Relaxed crystal structures

Tb3InN (Pm-3m), relaxed in r2SCAN:
{"group": "Pm-3m", "cell": {"a": 4.824}, "sites": [["Tb", "3c", 0, 0.5, 0.5], ["In", "1a", 0, 0, 0], ["N", "1b", 0.5, 0.5, 0.5]]}

Tb3Pd4In (Im-3m), relaxed in r2SCAN:
{"group": "Im-3m", "cell": {"a": 6.887}, "sites": [["Pd", "8c", 0.25, 0.25, 0.25], ["In", "2a", 0, 0, 0], ["Tb", "6b", 0, 0.5, 0.5]]}

Tb3Pd4In (P4/mmm), relaxed in r2SCAN:
{"group": "P4/mmm", "cell": {"a": 6.787, "c": 3.548}, "sites": [["In", "1a", 0, 0, 0], ["Tb", "1c", 0.5, 0.5, 0], ["Tb", "2f", 0, 0.5, 0], ["Pd", "4k", 0.2408, 0.2408, 0.5]]}

Tb3Rh4In (P4/mmm), relaxed in r2SCAN:
{"group": "P4/mmm", "cell": {"a": 6.617, "c": 3.472}, "sites": [["In", "1a", 0, 0, 0], ["Tb", "1c", 0.5, 0.5, 0], ["Tb", "2f", 0, 0.5, 0], ["Rh", "4k", 0.2422, 0.2422, 0.5]]}

Tb2RuIn (Fm-3m), relaxed in r2SCAN:
{"group": "Fm-3m", "cell": {"a": 7.156}, "sites": [["Tb", "8c", 0.25, 0.25, 0.25], ["In", "4a", 0, 0, 0], ["Ru", "4b", 0.5, 0.5, 0.5]]}

Tb2Rh3In (R-3m), relaxed in r2SCAN:
{"group": "R-3m", "cell": {"a": 5.659, "c": 12.373}, "sites": [["Tb", "6c", 0, 0, 0.37], ["Rh", "9d", 0.5, 0, 0.5], ["In", "3a", 0, 0, 0]]}

Tb2Ir3In (R-3m), relaxed in r2SCAN:
{"group": "R-3m", "cell": {"a": 5.598, "c": 12.664}, "sites": [["Tb", "6c", 0, 0, 0.3752], ["Ir", "9d", 0.5, 0, 0.5], ["In", "3a", 0, 0, 0]]}

Tb2Pd2In (Immm), relaxed in r2SCAN:
{"group": "Immm", "cell": {"a": 4.554, "b": 5.882, "c": 8.235}, "sites": [["Tb", "4j", 0.5, 0, 0.2952], ["Pd", "4h", 0, 0.226, 0.5], ["In", "2a", 0, 0, 0]]}
